Relaxed crystal structures

YCuNiS4 (Fmmm), relaxed in r2SCAN+rVV10:
{"group": "Fmmm", "cell": {"a": 9.485, "b": 9.547, "c": 11.45}, "sites": [["Y", "8f", 0.25, 0.25, 0.25], ["Cu", "8i", 0, 0, 0.235], ["Ni", "4a", 0, 0, 0], ["Ni", "4b", 0, 0, 0.5], ["S", "16m", 0, 0.1873, 0.1197], ["S", "16n", 0.1759, 0, 0.3692]]}

YCuNiS4 (Pnma), relaxed in r2SCAN+rVV10:
{"group": "Pnma", "cell": {"a": 12.395, "b": 7.157, "c": 6.028}, "sites": [["Ni", "4a", 0, 0, 0], ["Y", "4c", 0.2684, 0.25, 0.015], ["Cu", "4c", 0.073, 0.25, 0.4323], ["S", "4c", 0.0775, 0.25, 0.7923], ["S", "4c", 0.4311, 0.25, 0.3136], ["S", "8d", 0.145, 0.0025, 0.2398]]}

YCuNiS4 (Cm), relaxed in r2SCAN+rVV10:
{"group": "Cm", "cell": {"a": 6.629, "b": 3.733, "c": 10.951, "beta": 103.08}, "sites": [["Y", "2a", 0, 0, 0], ["Cu", "2a", 0.4642, 0, 0.3524], ["Ni", "2a", 0.9488, 0, 0.6956], ["S", "2a", 0.1564, 0, 0.4125], ["S", "2a", 0.2433, 0, 0.6077], ["S", "2a", 0.3812, 0, 0.1389], ["S", "2a", 0.6102, 0, 0.8404]]}

YCuNiS4 (P3m1), relaxed in r2SCAN+rVV10:
{"group": "P3m1", "cell": {"a": 3.781, "c": 10.64}, "sites": [["Y", "1a", 0, 0, 0], ["S", "1b", "1/3", "2/3", 0.1388], ["Cu", "1b", "1/3", "2/3", 0.3523], ["S", "1a", 0, 0, 0.4144], ["S", "1a", 0, 0, 0.6108], ["Ni", "1b", "1/3", "2/3", 0.7038], ["S", "1c", "2/3", "1/3", 0.8407]]}

YCuNiS4 (P2/m), relaxed in r2SCAN+rVV10:
{"group": "P2/m", "cell": {"a": 7.051, "b": 3.762, "c": 49.202, "beta": 92.97}, "sites": [["S", "2n", 0.016, 0.5, 0.0211], ["S", "2m", 0.6421, 0, 0.0055], ["Ni", "2m", 0.2125, 0, 0.0362], ["Ni", "2n", 0.7128, 0.5, 0.0362], ["S", "2n", 0.4097, 0.5, 0.0514], ["S", "2n", 0.4404, 0.5, 0.0938], ["S", "2m", 0.067, 0, 0.0779], ["S", "2m", 0.7829, 0, 0.0666], ["Ni", "2m", 0.637, 0, 0.1086], ["Ni", "2n", 0.138, 0.5, 0.1084], ["S", "2n", 0.8329, 0.5, 0.1228], ["S", "2n", 0.857, 0.5, 0.1652], ["S", "2m", 0.4895, 0, 0.1512], ["S", "2m", 0.2046, 0, 0.1393], ["Cu", "2m", 0.023, 0, 0.1762], ["Ni", "2n", 0.556, 0.5, 0.1759], ["S", "2m", 0.1112, 0, 0.2202], ["S", "2n", 0.5909, 0.5, 0.2213], ["Y", "2m", 0.4346, 0, 0.2527], ["Y", "2n", 0.9379, 0.5, 0.2493], ["S", "2m", 0.7843, 0, 0.2815], ["S", "2n", 0.2643, 0.5, 0.283], ["Cu", "2m", 0.1096, 0, 0.2977], ["Cu", "2m", 0.7863, 0, 0.3281], ["S", "2m", 0.123, 0, 0.3443], ["S", "2n", 0.6333, 0.5, 0.3439], ["Y", "2m", 0.4678, 0, 0.3752], ["Y", "2n", 0.9677, 0.5, 0.3754], ["S", "2m", 0.8124, 0, 0.4067], ["S", "2n", 0.3034, 0.5, 0.4067], ["Cu", "2m", 0.1497, 0, 0.4221], ["Cu", "2m", 0.8184, 0, 0.4532], ["S", "2m", 0.155, 0, 0.4686], ["S", "2n", 0.6648, 0.5, 0.4687], ["Y", "1g", 0.5, 0, 0.5], ["Y", "1f", 0, 0.5, 0.5]]}

YCuNiS4 (P-1), relaxed in r2SCAN+rVV10:
{"group": "P-1", "cell": {"a": 7.997, "b": 7.981, "c": 19.417, "alpha": 89.62, "beta": 89.64, "gamma": 119.75}, "sites": [["Ni", "1a", 0, 0, 0], ["Ni", "1d", 0.5, 0, 0], ["Ni", "1c", 0, 0.5, 0], ["Ni", "1e", 0.5, 0.5, 0], ["S", "2i", 0.9044, 0.3057, 0.1019], ["S", "2i", 0.6894, 0.5909, 0.1019], ["S", "2i", 0.3992, 0.0906, 0.1039], ["S", "2i", 0.7635, 0.0242, 0.0676], ["S", "2i", 0.972, 0.7356, 0.066], ["S", "2i", 0.2575, 0.2328, 0.0676], ["S", "2i", 0.3327, 0.6664, 0.028], ["S", "2i", 0.3208, 0.6605, 0.1351], ["Cu", "2i", 0.6632, 0.3269, 0.1565], ["Cu", "2i", 0.6421, 0.8127, 0.1575], ["Ni", "2i", 0.1638, 0.3429, 0.1577], ["Ni", "2i", 0.1677, 0.8263, 0.1575], ["S", "2i", 0.6824, 0.3439, 0.2704], ["S", "2i", 0.6865, 0.8497, 0.2697], ["S", "2i", 0.1663, 0.3344, 0.2718], ["S", "2i", 0.1636, 0.8345, 0.2717], ["Y", "2i", 0.002, 0.0028, 0.3497], ["Y", "2i", 0.5073, 0.0066, 0.3415], ["Y", "2i", 0.0013, 0.5017, 0.3496], ["Y", "2i", 0.5096, 0.5082, 0.3408], ["S", "2i", 0.3457, 0.6739, 0.4196], ["S", "2i", 0.3457, 0.1757, 0.4195], ["S", "2i", 0.8226, 0.6621, 0.4254], ["S", "2i", 0.822, 0.1615, 0.4257], ["Cu", "2i", 0.6713, 0.3364, 0.462], ["Cu", "2i", 0.6716, 0.836, 0.4621]]}

YCuNiS4 (Pc), relaxed in r2SCAN+rVV10:
{"group": "Pc", "cell": {"a": 5.522, "b": 32.03, "c": 5.54, "beta": 92.51}, "sites": [["Ni", "2a", 0, 0.0449, 0.5], ["Ni", "2a", 0.5, 0.0449, 0.0003], ["S", "2a", 0.3895, 0.0258, 0.3946], ["S", "2a", 0.8933, 0.0256, 0.101], ["S", "2a", 0.1034, 0.064, 0.8941], ["S", "2a", 0.6057, 0.0638, 0.6107], ["Ni", "2a", -0.0011, 0.1349, -0.0044], ["Ni", "2a", 0.4983, 0.1344, 0.5055], ["S", "2a", 0.6106, 0.1157, 0.1179], ["S", "2a", 0.1073, 0.1161, 0.3874], ["S", "2a", 0.8914, 0.1522, 0.5996], ["S", "2a", 0.39, 0.1517, 0.8973], ["S", "2a", 0.9206, 0.2137, 0.0211], ["S", "2a", 0.4166, 0.2142, 0.4802], ["Y", "2a", 0.922, 0.2379, 0.501], ["Y", "2a", 0.4218, 0.2374, 0.0006], ["S", "2a", 0.1735, 0.3, 0.7503], ["S", "2a", 0.6728, 0.3007, 0.2493], ["Cu", "2a", 0.9241, 0.3471, 0.499], ["Cu", "2a", 0.4239, 0.3474, -0.0006], ["Cu", "2a", 0.9243, 0.3359, -0.0007], ["Cu", "2a", 0.4226, 0.336, 0.501], ["S", "2a", 0.1738, 0.3828, 0.2493], ["S", "2a", 0.6742, 0.3827, 0.749], ["Y", "2a", 0.9237, 0.446, -0.0006], ["Y", "2a", 0.4238, 0.446, 0.4993], ["S", "2a", 0.9238, 0.4667, 0.4994], ["S", "2a", 0.4238, 0.4667, -0.0007]]}

YCuNiS4 (Pm), relaxed in r2SCAN+rVV10:
{"group": "Pm", "cell": {"a": 4.277, "b": 3.653, "c": 79.027, "beta": 90.2}, "sites": [["Y", "1a", 0, 0, 0], ["Y", "1a", 0.0008, 0, 0.2527], ["Y", "1a", 0.0172, 0, 0.5056], ["Y", "1a", 0.0481, 0, 0.1262], ["Y", "1a", 0.9587, 0, 0.3791], ["Y", "1b", 0.4558, 0.5, 0.3366], ["Y", "1b", 0.4825, 0.5, 0.5893], ["Y", "1b", 0.5033, 0.5, 0.2101], ["Y", "1b", 0.5145, 0.5, 0.4631], ["Y", "1b", 0.5453, 0.5, 0.0836], ["Cu", "1a", 0.0315, 0, 0.4246], ["Cu", "1a", 0.0633, 0, 0.0451], ["Cu", "1a", 0.934, 0, 0.2981], ["Cu", "1a", 0.9516, 0, 0.5512], ["Cu", "1a", 0.9812, 0, 0.1716], ["Cu", "1b", 0.4418, 0.5, 0.4177], ["Cu", "1b", 0.4737, 0.5, 0.0381], ["Cu", "1b", 0.5227, 0.5, 0.2912], ["Cu", "1b", 0.5401, 0.5, 0.5442], ["Cu", "1b", 0.57, 0.5, 0.1647], ["Ni", "1a", 0.0906, 0, 0.6308], ["Ni", "1a", 0.094, 0, 0.7038], ["Ni", "1a", 0.0974, 0, 0.7765], ["Ni", "1a", 0.1007, 0, 0.8492], ["Ni", "1a", 0.1043, 0, 0.9219], ["Ni", "1b", 0.5925, 0.5, 0.6673], ["Ni", "1b", 0.5958, 0.5, 0.7401], ["Ni", "1b", 0.5991, 0.5, 0.8128], ["Ni", "1b", 0.6013, 0.5, 0.9582], ["Ni", "1b", 0.6024, 0.5, 0.8855], ["S", "1a", 0.0016, 0, 0.2176], ["S", "1a", 0.0171, 0, 0.4706], ["S", "1a", 0.048, 0, 0.091], ["S", "1a", 0.2771, 0, 0.6593], ["S", "1a", 0.2808, 0, 0.732], ["S", "1a", 0.2841, 0, 0.8047], ["S", "1a", 0.2874, 0, 0.8774], ["S", "1a", 0.2933, 0, 0.9502], ["S", "1a", 0.4381, 0, 0.3107], ["S", "1a", 0.4555, 0, 0.5636], ["S", "1a", 0.4853, 0, 0.1841], ["S", "1a", 0.529, 0, 0.4372], ["S", "1a", 0.5601, 0, 0.0576], ["S", "1a", 0.9078, 0, 0.6755], ["S", "1a", 0.9107, 0, 0.7482], ["S", "1a", 0.914, 0, 0.8209], ["S", "1a", 0.9158, 0, 0.9656], ["S", "1a", 0.9173, 0, 0.8936], ["S", "1a", 0.9543, 0, 0.3441], ["S", "1a", 0.965, 0, 0.5989], ["S", "1b", 0.0186, 0.5, 0.2786], ["S", "1b", 0.0354, 0.5, 0.5316], ["S", "1b", 0.0659, 0.5, 0.1521], ["S", "1b", 0.402, 0.5, 0.6236], ["S", "1b", 0.4076, 0.5, 0.6955], ["S", "1b", 0.411, 0.5, 0.7682], ["S", "1b", 0.4143, 0.5, 0.841], ["S", "1b", 0.4177, 0.5, 0.9136], ["S", "1b", 0.4561, 0.5, 0.3717], ["S", "1b", 0.4815, 0.5, 0.9904], ["S", "1b", 0.5024, 0.5, 0.2452], ["S", "1b", 0.5189, 0.5, 0.4983], ["S", "1b", 0.5498, 0.5, 0.1187], ["S", "1b", 0.7804, 0.5, 0.712], ["S", "1b", 0.7812, 0.5, 0.6392], ["S", "1b", 0.7838, 0.5, 0.7847], ["S", "1b", 0.7871, 0.5, 0.8574], ["S", "1b", 0.7895, 0.5, 0.9301], ["S", "1b", 0.9442, 0.5, 0.4051], ["S", "1b", 0.976, 0.5, 0.0256]]}

YCuNiS4 (P4122), relaxed in r2SCAN+rVV10:
{"group": "P4_122", "cell": {"a": 7.268, "c": 9.907}, "sites": [["Y", "4a", 0, 0.2771, 0], ["Ni", "4b", 0.5, 0.2691, 0], ["Cu", "4c", 0.2572, 0.2572, 0.375], ["S", "8d", -0.0275, 0.7256, 0.2283], ["S", "8d", 0.498, 0.2898, 0.2289]]}

YCuNiS4 (Cm), relaxed in r2SCAN+rVV10:
{"group": "Cm", "cell": {"a": 19.782, "b": 3.722, "c": 7.388, "beta": 110.66}, "sites": [["Y", "2a", 0, 0, 0], ["Y", "2a", 0.3042, 0, 0.8234], ["Cu", "2a", 0.4432, 0, 0.4427], ["Cu", "2a", 0.8442, 0, 0.3647], ["Ni", "2a", 0.1676, 0, 0.9588], ["Ni", "2a", 0.6475, 0, 0.4257], ["S", "2a", 0.0056, 0, 0.5758], ["S", "2a", 0.0736, 0, 0.415], ["S", "2a", 0.2206, 0, 0.4334], ["S", "2a", 0.2768, 0, 0.2405], ["S", "2a", 0.4265, 0, 0.1228], ["S", "2a", 0.6087, 0, 0.0662], ["S", "2a", 0.6975, 0, 0.7895], ["S", "2a", 0.874, 0, 0.6936]]}

YCuNiS4 (P21/m), relaxed in r2SCAN+rVV10:
{"group": "P2_1/m", "cell": {"a": 11.198, "b": 3.638, "c": 11.699, "beta": 90.98}, "sites": [["Y", "2e", 0.0941, 0.25, 0.3334], ["Y", "2e", 0.8406, 0.25, 0.0808], ["Cu", "2e", 0.2881, 0.25, 0.1415], ["Cu", "2e", 0.5118, 0.25, 0.0855], ["Ni", "2e", 0.2188, 0.25, 0.6037], ["Ni", "2e", 0.5536, 0.25, 0.6132], ["S", "2e", 0.075, 0.25, 0.7501], ["S", "2e", 0.0946, 0.25, 0.0777], ["S", "2e", 0.3565, 0.25, 0.9575], ["S", "2e", 0.3873, 0.25, 0.4976], ["S", "2e", 0.521, 0.25, 0.2753], ["S", "2e", 0.7033, 0.25, 0.2927], ["S", "2e", 0.7203, 0.25, 0.7322], ["S", "2e", 0.8876, 0.25, 0.4856]]}
